Relaxed structures from a DFT study of interstitial O in amorphous In2O3

They can include metastable forms and reference structures, such as a clean host or a free molecule. Learned potentials proposed many of the starting structures, and made any amorphous part.

A periodic cell (In72O109), relaxed in r2SCAN:
181
Lattice="13.5936 0 0 0 13.5936 0 0 0 13.5936" pbc="T T T"
O 9.831 4.383 0.015
In 10.737 8.871 0.134
O 3.456 11.534 0.21
O 3.619 2.821 0.258
O 0.087 12.393 0.288
In 11.616 12.987 0.349
O 8.303 11.85 0.424
In 7.263 10.143 0.507
O 12.735 4.693 0.668
O 1.14 6.724 0.696
In 5.666 7.246 0.728
O 4.003 8.543 0.745
O 9.595 0.41 0.943
O 12.036 1.482 0.954
In 7.941 4.753 0.976
O 11.842 7.215 1.09
O 5.615 0.544 1.157
In 4.66 4.377 1.252
O 13.451 9.679 1.464
In 2.349 9.842 1.542
O 2.526 0.162 1.614
In 0.417 0.861 1.609
In 1.095 4.737 1.614
In 10.929 5.38 1.557
O 6.978 8.519 1.78
O 1.227 2.76 1.885
In 4.382 12.468 1.856
In 10.137 2.148 1.953
O 10.135 9.491 2.031
O 8.186 2.937 2.123
O 6.212 5.612 2.051
O 9.12 6.244 2.1
O 6.015 11.009 2.164
In 9.112 12.312 2.24
O 3.048 5.197 2.254
In 13.57 7.657 2.293
In 3.136 2.005 2.404
O 11.238 12.225 2.378
In 6.617 1.669 2.65
In 11.942 10.189 2.816
O 4.962 2.905 2.92
O 11.027 3.805 2.9
In 8.834 8.112 2.937
O 3.248 10.949 3.016
O 1.851 8.407 3.122
O 7.884 0.121 3.363
O 0.536 5.855 3.36
In 5.65 9.211 3.418
O 13.497 0.608 3.539
O 8.438 10.994 3.746
In 2.791 6.596 3.792
O 4.677 7.406 3.802
O 4.838 13.21 3.808
O 12.697 8.476 4.035
In 6.607 12.098 4.019
O 10.461 1.332 4.086
In 6.332 6.061 4.083
In 11.846 13.219 4.225
O 2.533 2.296 4.37
O 7.257 7.983 4.359
O 0.198 11.111 4.476
O 12.309 11.12 4.679
In 11.246 3.16 4.812
O 9.898 8.554 4.802
In 3.608 11.822 4.924
In 1.063 9.134 4.977
O 5.463 10.544 5.014
O 8.151 5.533 5.107
In 0.859 1.435 5.242
In 8.837 0.5 5.296
O 2.631 5.007 5.312
In 0.527 5.058 5.272
O 13.227 3.227 5.354
In 4.007 3.265 5.428
O 5.564 4.636 5.394
In 9.444 10.545 5.524
O 7.377 2.014 5.563
O 10.268 12.498 5.572
O 2.091 13.197 5.589
O 1.918 7.395 5.932
In 11.629 8.094 5.91
O 7.215 12.69 6.03
O 12.863 0.046 6.074
In 8.475 7.382 6.114
O 2.287 10.495 6.08
In 7.401 3.997 6.217
O 4.529 1.488 6.362
O 12.88 6.253 6.438
In 0.646 11.938 6.43
O 10.374 3.802 6.533
O 13.248 9.229 6.693
O 7.942 9.519 6.71
In 6.284 0.769 6.964
In 6.275 10.925 7
O 4.461 12.146 7.029
In 3.172 5.886 7.183
O 10.325 6.97 7.151
In 3.083 0.317 7.328
O 1.476 1.729 7.288
O 10.593 10.011 7.263
O 9.358 0.704 7.351
O 3.91 3.999 7.535
In 11.336 13.277 7.472
In 11.482 5.247 7.728
In 0.604 7.637 7.693
O 7.43 6.729 7.82
In 3.246 10.478 8.004
O 12.997 11.831 8.089
In 9.761 2.63 8.222
O 7.723 3.575 8.234
O 5.152 9.639 8.229
O 11.682 1.631 8.423
O 4.159 6.942 8.608
In 8.947 9.712 8.576
O 2.202 12.29 8.603
In 0.144 2.238 8.735
O 1.617 6.102 8.701
In 12.226 9.973 8.654
O 7.592 11.415 8.684
O 13.088 4.222 8.761
O 1.836 9.128 8.774
O 6.785 0.74 8.948
In 5.975 7.809 8.881
O 12.573 7.931 9.024
O 3.936 0.972 9.112
O 10.167 4.529 9.241
In 8.567 13.239 9.193
In 3.838 3.01 9.268
In 8.201 5.448 9.311
O 10.611 12.603 9.36
In 2.641 7.613 9.93
In 0.494 12.36 9.922
O 7.497 8.975 9.957
O 10.464 9.573 10.044
O 9.254 1.541 10.062
O 1.943 3.162 10.144
O 13.454 0.715 10.207
In 7.226 2.339 10.286
In 0.612 4.975 10.364
O 6.555 6.446 10.44
In 3.616 13.062 10.416
In 11.338 1.026 10.507
In 11.313 7.593 10.593
In 6.734 10.86 10.647
O 4.733 11.384 10.718
O 5.264 3.255 10.805
O 12.823 10.922 10.777
O 9.483 6.624 10.851
O 8.029 4.147 11.067
O 8.447 12.042 11.137
In 10.645 11.369 11.193
O 12.142 5.699 11.27
O 1.385 6.703 11.442
O 3.846 8.278 11.427
O 1.986 12.094 11.364
In 10.209 4.488 11.484
O 11.498 2.812 11.586
In 7.869 7.726 11.682
In 6.049 4.97 11.878
O 7.015 1.06 11.998
O 3.568 0.792 12.092
O 10.694 13.355 12.082
In 2.267 2.592 12.223
O 12.284 8.391 12.318
In 3.973 10.131 12.342
O 0.845 4.141 12.388
O 6.141 9.758 12.418
In 8.543 13.494 12.732
In 13.457 10.328 12.85
In 13.175 6.46 12.915
In 5.321 1.716 13.03
In 2.763 7.295 13.025
O 8.837 9.008 12.973
O 0.814 1.332 13.053
In 12.848 2.89 13.121
O 7.192 6.36 13.148
O 1.786 9.467 13.098
O 4.403 5.86 13.183
O 11.342 10.89 13.184
In 2.043 13.081 13.184
O 6.278 3.645 13.574

A periodic cell (In72O109), relaxed in HSE06:
181
Lattice="13.5936 0 0 0 13.5936 0 0 0 13.5936" pbc="T T T"
In 10.745 8.864 0.137
O 3.476 11.578 0.164
O 3.628 2.864 0.25
O 0.09 12.397 0.265
In 11.627 12.983 0.356
In 7.29 10.133 0.537
O 8.285 11.859 0.457
O 12.751 4.668 0.68
O 1.136 6.716 0.68
In 5.676 7.254 0.722
O 4.007 8.547 0.722
O 9.603 0.408 0.949
O 12.052 1.475 0.952
In 7.948 4.763 0.956
O 11.845 7.185 1.082
O 5.639 0.525 1.151
In 4.659 4.404 1.245
In 10.936 5.354 1.542
O 13.401 9.666 1.466
In 2.355 9.828 1.547
O 2.532 0.194 1.595
In 0.435 0.899 1.617
In 1.103 4.744 1.633
O 6.989 8.507 1.788
In 4.378 12.465 1.842
O 1.263 2.776 1.92
In 10.154 2.121 1.974
O 6.216 5.625 2.048
O 10.128 9.441 2.036
O 8.211 2.928 2.065
O 9.135 6.204 2.12
O 6.005 10.986 2.184
O 3.053 5.231 2.255
In 13.568 7.654 2.272
In 9.105 12.339 2.256
In 3.16 2.01 2.421
O 11.22 12.224 2.38
In 6.647 1.676 2.594
O 4.995 2.893 2.835
In 11.909 10.177 2.803
O 11.019 3.787 2.898
In 8.844 8.061 2.939
O 3.194 10.999 2.968
O 1.837 8.409 3.121
O 7.868 0.137 3.374
O 0.543 5.863 3.36
O 13.498 0.596 3.535
In 5.706 9.197 3.452
In 2.796 6.614 3.801
O 4.684 7.414 3.825
O 8.438 11.038 3.765
O 4.816 13.183 3.799
O 12.689 8.452 4.011
In 6.589 12.108 4.023
O 10.471 1.315 4.089
In 6.313 6.047 4.085
In 11.861 13.2 4.24
O 2.577 2.285 4.393
O 7.271 7.96 4.356
O 0.163 11.096 4.6
O 12.31 11.107 4.632
In 11.283 3.129 4.798
O 9.888 8.554 4.806
In 3.582 11.801 4.891
In 1.03 9.124 4.98
O 5.456 10.548 5.009
O 8.11 5.547 5.134
In 0.884 1.408 5.228
In 8.84 0.482 5.299
O 13.261 3.209 5.307
In 0.542 5.042 5.253
O 2.633 5.028 5.331
O 5.56 4.583 5.361
In 3.973 3.266 5.519
In 9.432 10.54 5.529
O 7.411 2.009 5.593
O 10.264 12.499 5.573
O 2.103 13.192 5.572
In 11.634 8 5.837
O 1.899 7.399 5.937
O 2.291 10.464 6.024
O 7.181 12.701 6.036
O 12.864 0.036 6.087
In 8.473 7.39 6.125
In 7.386 3.988 6.203
O 12.894 6.2 6.433
O 4.541 1.51 6.469
O 10.428 3.761 6.519
In 0.684 11.963 6.513
O 13.182 9.161 6.674
O 7.92 9.537 6.715
In 6.32 0.793 6.978
In 6.251 10.931 7.007
O 4.424 12.108 7.033
O 10.345 6.918 7.082
In 3.143 5.904 7.208
In 3.083 0.276 7.33
O 1.473 1.705 7.281
O 10.517 10.05 7.285
O 9.337 0.688 7.358
In 11.317 13.265 7.472
O 3.878 4.023 7.567
In 11.492 5.207 7.714
In 0.578 7.627 7.694
O 7.458 6.78 7.851
In 3.221 10.442 7.939
O 12.91 11.802 8.088
In 9.745 2.624 8.201
O 7.743 3.604 8.204
O 5.13 9.624 8.208
O 11.653 1.623 8.407
O 2.024 12.21 8.399
O 4.156 6.941 8.625
In 8.908 9.749 8.593
In 12.169 9.946 8.589
In 0.108 2.208 8.686
O 1.6 6.113 8.704
O 1.841 9.096 8.738
O 7.561 11.435 8.705
O 13.103 4.193 8.776
In 5.968 7.817 8.888
O 6.778 0.77 8.969
O 12.562 7.947 9.032
O 3.845 0.935 9.141
O 10.172 4.527 9.219
In 8.552 13.251 9.208
In 3.857 2.983 9.269
In 8.211 5.454 9.3
O 10.59 12.641 9.381
In 2.632 7.62 9.93
In 0.489 12.364 9.891
O 9.248 1.555 10.046
O 7.486 8.992 9.977
O 10.465 9.6 10.039
O 13.424 0.713 10.162
O 2.014 3.196 10.19
In 7.248 2.348 10.321
In 0.643 4.952 10.359
O 6.568 6.457 10.439
In 11.321 1.03 10.499
In 3.745 13.113 10.534
In 11.325 7.613 10.605
In 6.764 10.867 10.692
O 5.304 3.277 10.761
O 9.498 6.644 10.817
O 12.853 10.963 10.828
O 4.781 11.403 10.773
O 8.046 4.167 11.048
In 10.692 11.39 11.184
O 8.453 12.055 11.151
O 12.142 5.711 11.267
O 2.021 12.223 11.288
O 1.406 6.687 11.437
O 3.803 8.315 11.432
In 10.225 4.502 11.46
O 11.474 2.803 11.597
In 7.895 7.716 11.676
In 6.055 4.985 11.864
O 7.039 1.08 12.035
O 3.615 0.836 12.146
O 10.701 13.361 12.095
In 2.279 2.622 12.244
O 12.283 8.381 12.331
O 0.812 4.133 12.367
In 4.025 10.122 12.387
O 6.166 9.767 12.455
In 8.553 13.481 12.748
In 13.175 6.432 12.911
In 13.442 10.335 12.868
In 2.761 7.302 13.019
O 8.843 8.977 12.993
O 0.832 1.356 13.065
In 5.343 1.739 13.071
In 12.841 2.883 13.106
O 7.187 6.372 13.139
O 1.77 9.496 13.138
O 4.412 5.885 13.178
O 11.328 10.887 13.188
In 2.029 13.091 13.174
O 6.28 3.674 13.556
O 9.828 4.452 13.568

A periodic cell (In72O109, charge -1, net moment 1 μB), relaxed in r2SCAN:
181
Lattice="13.5936 0 0 0 13.5936 0 0 0 13.5936" pbc="T T T"
O 9.831 4.403 0.025
O 3.612 2.814 0.249
In 10.819 8.922 0.213
O 3.44 11.501 0.241
O 0.094 12.406 0.344
O 8.401 11.83 0.405
In 11.612 12.978 0.355
In 7.327 10.143 0.508
O 12.728 4.675 0.67
O 1.157 6.68 0.676
In 5.678 7.251 0.742
O 4.027 8.561 0.695
O 9.558 0.44 0.962
O 12.022 1.479 0.953
In 7.946 4.786 0.986
O 5.614 0.545 1.122
O 11.865 7.185 1.061
In 4.663 4.366 1.257
O 13.483 9.636 1.414
In 2.321 9.812 1.534
O 2.528 0.117 1.632
In 0.395 0.806 1.621
In 1.085 4.701 1.616
In 10.923 5.389 1.573
O 6.958 8.548 1.795
In 4.424 12.441 1.836
O 1.208 2.716 1.851
In 10.138 2.164 1.962
O 8.19 2.97 2.127
O 6.209 5.61 2.057
O 9.124 6.283 2.121
O 10.287 9.505 2.129
O 6.106 11.077 2.133
O 3.039 5.126 2.279
In 13.564 7.618 2.277
In 9.11 12.333 2.259
In 3.122 1.98 2.385
O 11.246 12.256 2.368
In 6.624 1.685 2.588
O 4.949 2.877 2.92
O 11.028 3.818 2.916
In 12.156 10.284 2.941
In 8.85 8.182 2.95
O 3.467 10.71 3.021
O 1.87 8.314 3.051
O 7.844 0.155 3.386
O 0.526 5.809 3.357
In 5.52 9.281 3.356
O 13.42 0.587 3.539
O 4.66 7.409 3.739
In 2.8 6.536 3.806
O 8.476 11.045 3.783
O 4.782 13.157 3.793
O 12.731 8.404 4.043
O 10.387 1.363 4.099
In 6.337 6.115 4.08
O 0.413 10.968 4.068
In 6.608 12.109 4.054
In 11.732 13.222 4.238
O 2.497 2.258 4.344
O 7.245 8.022 4.351
In 11.228 3.16 4.832
O 9.901 8.521 4.829
In 1.113 9.079 4.898
O 11.874 11.112 4.867
In 3.561 11.785 4.914
O 5.482 10.545 5.02
In 0.829 1.385 5.23
O 8.099 5.548 5.164
O 2.604 4.944 5.339
In 0.508 5.025 5.274
In 8.735 0.587 5.351
In 3.989 3.22 5.4
O 13.212 3.196 5.357
O 5.476 4.694 5.371
In 9.626 10.576 5.484
O 1.964 13.097 5.593
O 7.264 2.071 5.656
O 10.148 12.627 5.691
O 1.962 7.364 5.898
In 11.651 8.089 5.902
O 12.793 0.06 6.039
In 8.468 7.431 6.114
O 2.255 10.457 6.052
In 0.357 11.757 6.076
O 7.136 12.758 6.061
O 4.412 1.413 6.317
In 7.272 4.061 6.289
O 12.901 6.254 6.445
O 10.399 3.831 6.558
O 13.287 9.241 6.648
O 7.997 9.583 6.69
In 6.16 0.778 7.027
In 6.292 10.928 6.991
O 4.423 12.119 6.996
In 3.214 5.835 7.176
O 10.335 6.985 7.161
In 2.978 0.232 7.325
O 1.454 1.72 7.275
O 10.633 10.012 7.295
O 9.313 0.787 7.398
O 4.006 3.966 7.546
In 11.32 13.315 7.485
In 11.487 5.279 7.745
In 0.634 7.638 7.661
O 7.433 6.771 7.834
In 3.217 10.466 7.948
O 13.052 11.831 8.007
In 9.745 2.683 8.241
O 7.701 3.639 8.284
O 5.155 9.684 8.272
O 11.668 1.661 8.43
O 4.182 6.955 8.569
In 8.966 9.748 8.562
In 12.272 9.988 8.647
In 0.133 2.243 8.721
O 1.644 6.087 8.674
O 7.59 11.447 8.69
O 2.315 12.263 8.732
O 13.091 4.232 8.76
O 1.841 9.108 8.759
In 5.979 7.845 8.904
O 6.765 0.779 8.98
O 12.6 7.938 9.013
O 3.941 0.929 9.073
In 8.554 13.279 9.192
In 3.847 2.958 9.268
O 10.169 4.561 9.262
In 8.213 5.507 9.339
O 10.611 12.637 9.363
In 2.665 7.601 9.906
In 0.51 12.361 9.866
O 7.531 8.997 9.957
O 10.473 9.591 10.049
O 9.253 1.57 10.088
O 1.949 3.151 10.13
O 13.449 0.709 10.181
In 7.236 2.376 10.304
In 0.626 4.974 10.351
In 3.602 13.025 10.418
In 11.338 1.044 10.511
O 6.557 6.483 10.465
In 11.327 7.631 10.598
In 6.754 10.87 10.647
O 12.835 10.928 10.727
O 5.255 3.252 10.832
O 9.489 6.662 10.865
O 4.787 11.426 10.87
O 8.032 4.183 11.091
O 8.459 12.059 11.138
In 10.656 11.385 11.183
O 12.144 5.719 11.259
O 1.405 6.693 11.415
O 3.875 8.259 11.405
O 1.934 12.091 11.396
In 10.219 4.515 11.498
O 11.502 2.829 11.591
In 7.88 7.776 11.716
In 6.056 4.989 11.889
O 7.03 1.081 12.006
O 3.559 0.788 12.077
O 10.699 13.372 12.09
In 2.254 2.578 12.214
O 12.316 8.404 12.322
O 0.836 4.132 12.369
O 6.221 9.682 12.416
In 4.03 10.081 12.395
In 8.553 13.508 12.736
In 13.495 10.324 12.803
In 13.178 6.447 12.909
O 0.807 1.317 13.045
In 5.312 1.729 12.996
In 2.769 7.282 13.002
O 8.908 8.986 13.043
In 12.851 2.873 13.132
O 1.812 9.441 13.063
O 11.393 10.911 13.15
O 4.408 5.858 13.199
O 7.201 6.375 13.159
In 2.044 13.074 13.195
O 6.28 3.65 13.583

A periodic cell (In72O109, charge -1, net moment 1 μB), relaxed in HSE06:
181
Lattice="13.5936 0 0 0 13.5936 0 0 0 13.5936" pbc="T T T"
O 3.615 2.838 0.215
O 3.505 11.508 0.216
In 10.885 8.929 0.254
O 0.095 12.387 0.332
O 8.304 11.868 0.443
In 11.617 12.97 0.359
In 7.405 10.092 0.534
O 12.752 4.625 0.679
O 1.134 6.67 0.658
In 5.7 7.237 0.737
O 4.07 8.56 0.667
O 9.571 0.421 0.958
O 12.036 1.459 0.954
In 7.943 4.758 0.954
O 5.62 0.524 1.11
O 11.832 7.098 1.05
In 4.645 4.383 1.225
O 13.047 9.546 1.334
In 10.921 5.312 1.547
In 2.51 9.809 1.538
O 2.535 0.145 1.619
In 0.409 0.844 1.638
In 1.094 4.713 1.635
O 7.005 8.498 1.792
O 1.25 2.735 1.897
In 4.438 12.444 1.854
In 10.146 2.107 1.995
O 6.206 5.601 2.05
O 8.205 2.934 2.064
O 10.146 9.469 2.119
O 9.125 6.17 2.154
In 13.535 7.646 2.229
O 6.084 11.003 2.189
O 3.047 5.19 2.262
In 9.084 12.347 2.266
In 3.145 1.982 2.407
O 11.205 12.248 2.371
In 6.634 1.678 2.543
O 4.972 2.874 2.819
O 11.025 3.768 2.913
In 8.875 8.051 2.948
O 1.829 8.383 3.008
In 11.986 10.227 2.965
O 3.328 10.909 3.016
O 0.555 5.853 3.35
O 7.834 0.172 3.388
In 5.721 9.22 3.449
O 13.417 0.581 3.546
In 2.786 6.594 3.794
O 4.672 7.425 3.759
O 8.47 11.109 3.828
O 4.801 13.175 3.803
O 12.712 8.373 4.025
O 10.412 1.328 4.106
In 6.306 6.062 4.08
O 0.299 10.994 4.114
In 6.597 12.124 4.067
In 11.75 13.163 4.244
O 7.267 7.963 4.35
O 2.54 2.243 4.376
In 11.272 3.115 4.819
O 9.888 8.507 4.829
O 11.806 11.055 4.844
In 1.054 9.098 4.88
In 3.562 11.809 4.919
O 5.478 10.545 5.025
In 0.844 1.377 5.226
In 0.519 5.046 5.249
O 8.065 5.554 5.18
O 13.255 3.205 5.304
In 8.752 0.56 5.351
O 5.489 4.619 5.357
O 2.606 4.991 5.351
In 3.938 3.236 5.503
In 9.619 10.576 5.498
O 1.98 13.112 5.616
O 7.309 2.055 5.663
O 10.151 12.632 5.721
O 1.945 7.404 5.86
In 11.645 8.054 5.88
O 12.797 0.027 6.038
O 2.219 10.469 6.029
In 8.482 7.42 6.129
In 0.394 11.779 6.12
O 7.115 12.765 6.075
In 7.291 4.033 6.266
O 4.433 1.448 6.413
O 12.922 6.233 6.448
O 10.458 3.79 6.541
O 13.251 9.218 6.628
O 7.985 9.587 6.693
In 6.207 0.809 7.028
In 6.284 10.935 6.999
O 4.397 12.097 6.982
O 10.358 6.933 7.112
In 3.177 5.873 7.2
O 1.439 1.693 7.278
O 10.598 10.002 7.306
In 2.991 0.229 7.354
O 9.305 0.796 7.404
In 11.312 13.325 7.48
O 3.933 4 7.577
In 11.509 5.243 7.726
In 0.616 7.659 7.652
O 7.461 6.815 7.858
In 3.207 10.461 7.917
O 13.059 11.811 8.02
In 9.746 2.683 8.231
O 5.141 9.666 8.233
O 7.727 3.665 8.251
O 11.668 1.655 8.426
O 4.18 6.956 8.597
In 8.945 9.765 8.568
In 12.236 9.996 8.635
In 0.131 2.228 8.722
O 1.621 6.122 8.665
O 1.858 9.095 8.724
O 7.588 11.463 8.7
O 2.319 12.245 8.743
O 13.111 4.213 8.772
In 5.983 7.854 8.904
O 6.78 0.809 8.984
O 12.595 7.974 9.015
O 3.91 0.924 9.111
O 10.181 4.559 9.237
In 8.558 13.296 9.188
In 3.862 2.95 9.277
In 8.226 5.512 9.324
O 10.609 12.652 9.354
In 2.652 7.618 9.907
In 0.516 12.351 9.882
O 7.524 9.016 9.969
O 10.467 9.617 10.042
O 9.258 1.581 10.076
O 1.982 3.159 10.145
O 13.44 0.698 10.166
In 7.255 2.381 10.329
In 0.645 4.965 10.351
In 3.608 13.017 10.443
In 11.334 1.048 10.505
O 6.574 6.503 10.463
In 11.341 7.654 10.603
In 6.799 10.891 10.673
O 5.291 3.284 10.788
O 9.508 6.675 10.818
O 12.843 10.94 10.752
O 4.84 11.454 10.876
O 8.047 4.199 11.062
O 8.475 12.086 11.14
O 12.149 5.728 11.249
In 10.674 11.408 11.17
O 1.437 6.676 11.406
O 3.786 8.343 11.428
O 1.945 12.121 11.407
In 10.237 4.522 11.465
O 11.498 2.826 11.586
In 7.928 7.77 11.709
In 6.066 5.005 11.868
O 7.047 1.107 12.037
O 3.566 0.791 12.088
O 10.705 13.392 12.092
In 2.25 2.573 12.214
O 0.812 4.106 12.337
O 12.314 8.386 12.322
O 6.275 9.707 12.438
In 4.142 10.109 12.404
In 8.559 13.506 12.744
In 13.153 6.42 12.913
In 13.453 10.343 12.857
In 5.307 1.724 13.007
In 2.749 7.31 13.008
O 8.958 8.955 13.047
O 0.816 1.324 13.074
In 12.846 2.855 13.115
O 7.208 6.379 13.144
O 11.341 10.94 13.128
O 4.412 5.896 13.184
O 1.724 9.441 13.233
In 2.048 13.067 13.214
O 6.268 3.671 13.551
O 9.82 4.437 13.562

A periodic cell (In72O109, charge -2), relaxed in r2SCAN:
181
Lattice="13.5936 0 0 0 13.5936 0 0 0 13.5936" pbc="T T T"
O 9.818 4.41 0.034
In 10.815 8.903 0.185
O 3.47 11.541 0.214
O 0.132 12.387 0.215
O 3.74 2.867 0.26
In 11.676 13.004 0.321
In 7.296 10.153 0.537
O 8.346 11.846 0.458
In 5.714 7.281 0.701
O 12.752 4.63 0.786
O 1.162 6.669 0.766
O 4.023 8.574 0.79
O 9.698 0.369 0.932
O 12.1 1.492 0.944
In 7.956 4.735 1.055
O 11.886 7.193 1.095
O 5.655 0.571 1.269
In 4.661 4.456 1.305
In 0.489 0.913 1.55
O 13.536 9.694 1.466
O 2.602 0.187 1.561
In 10.924 5.379 1.591
In 2.328 9.896 1.553
O 1.405 2.749 1.725
O 7.003 8.536 1.796
In 1.027 4.699 1.891
In 4.405 12.492 1.865
In 10.147 2.133 1.967
O 6.237 5.674 2.066
O 9.133 6.311 2.107
O 10.304 9.503 2.106
O 8.168 2.871 2.152
O 5.979 10.988 2.173
In 3.281 2 2.346
In 13.592 7.668 2.303
In 9.216 12.266 2.267
O 3.03 5.207 2.395
O 11.323 12.179 2.374
In 6.625 1.635 2.909
O 5.041 2.973 2.856
In 12.127 10.265 2.921
O 10.846 3.841 2.954
In 8.877 8.187 2.96
O 3.162 11.082 3.017
O 1.855 8.467 3.155
O 8 0.027 3.368
O 0.144 0.33 3.43
In 5.64 9.167 3.437
O 0.501 5.949 3.51
O 8.446 10.86 3.681
O 4.926 13.239 3.849
O 10.619 1.209 3.928
In 2.713 6.616 3.949
O 4.646 7.387 3.89
In 6.664 12.039 3.998
In 6.317 6.063 4.12
O 12.719 8.515 4.067
In 11.995 13.15 4.176
O 2.734 2.21 4.325
O 13.411 3.135 4.298
O 7.266 7.99 4.362
O 13.174 11.22 4.499
In 11.326 3.072 4.815
O 9.914 8.568 4.849
In 3.605 11.91 4.922
In 0.925 1.476 5.012
In 1.026 9.231 4.961
O 5.399 10.533 4.998
O 8.12 5.53 5.135
In 8.937 0.681 5.241
O 7.049 1.771 5.248
O 5.606 4.527 5.317
In 0.289 4.858 5.358
O 2.434 4.995 5.441
In 3.948 3.326 5.534
In 9.395 10.566 5.538
O 10.376 12.434 5.465
O 2.052 13.25 5.609
O 9.521 2.868 5.926
In 11.654 8.107 5.948
O 12.82 0.21 6.05
In 7.487 3.75 5.978
O 2.1 7.603 5.986
O 2.201 10.616 6.035
O 7.276 12.524 6.002
In 8.496 7.356 6.105
In 0.495 11.982 6.254
O 13.038 6.446 6.491
O 12.278 3.818 6.555
O 4.47 1.631 6.652
O 13.248 9.336 6.697
O 7.938 9.505 6.716
In 6.129 0.512 6.844
In 6.257 10.864 6.978
O 4.515 12.278 6.991
O 1.401 1.989 7.072
O 10.372 6.875 7.08
In 3.107 5.987 7.216
O 9.235 0.502 7.317
O 10.571 10.014 7.289
In 2.91 0.448 7.374
In 11.254 13.212 7.401
O 3.949 4.157 7.555
In 0.661 7.776 7.699
In 11.693 5.371 7.864
O 7.507 6.892 7.886
In 9.624 2.598 8.045
In 3.198 10.558 7.969
O 12.97 11.895 8.017
O 7.65 3.569 8.119
In 13.377 2.384 8.234
O 5.078 9.658 8.204
O 11.465 1.608 8.296
In 8.921 9.665 8.599
O 2.21 12.343 8.582
O 1.604 6.216 8.74
O 4.149 6.988 8.667
In 12.217 10.037 8.673
O 7.548 11.361 8.711
O 1.843 9.216 8.834
O 6.691 0.699 8.871
In 5.959 7.834 8.935
O 10.165 4.481 9.029
O 12.551 7.967 9.011
O 13.124 4.262 9.058
In 8.503 13.202 9.149
O 3.589 1.09 9.223
In 4.042 3.08 9.231
In 8.211 5.42 9.209
O 10.584 12.59 9.336
In 0.475 12.505 9.849
O 13.398 0.869 9.91
O 9.215 1.513 9.955
In 2.651 7.686 9.986
O 7.467 8.99 10.017
O 10.452 9.583 10.071
In 7.261 2.3 10.237
In 11.311 1.075 10.421
O 2.483 3.606 10.449
In 0.869 4.963 10.417
O 6.586 6.419 10.431
In 3.655 13.108 10.453
O 9.502 6.637 10.727
In 11.356 7.633 10.653
In 6.736 10.883 10.692
O 12.844 10.99 10.703
O 4.728 11.399 10.746
O 5.435 3.238 10.78
O 8.112 4.144 10.991
In 10.656 11.405 11.172
O 8.453 12.054 11.152
O 1.945 12.196 11.312
O 12.025 5.741 11.397
In 10.195 4.515 11.477
O 1.404 6.753 11.503
O 3.896 8.27 11.479
O 11.403 2.79 11.615
In 7.947 7.699 11.673
In 6.131 4.958 11.879
O 7.084 1.065 12.021
O 10.744 13.391 12.039
O 3.68 0.786 12.168
In 2.356 2.675 12.307
O 0.774 4.161 12.395
O 12.363 8.426 12.355
In 4.001 10.123 12.387
O 6.157 9.798 12.464
In 13.498 10.353 12.797
In 8.603 13.492 12.753
O 0.853 1.351 12.962
In 13.216 6.364 12.968
O 8.895 8.979 13.014
In 5.435 1.73 13.122
In 12.836 2.901 13.084
O 7.233 6.378 13.141
In 2.771 7.3 13.097
O 1.824 9.483 13.08
O 4.425 5.892 13.229
O 11.376 10.921 13.151
In 2.098 13.11 13.156
O 6.331 3.701 13.584
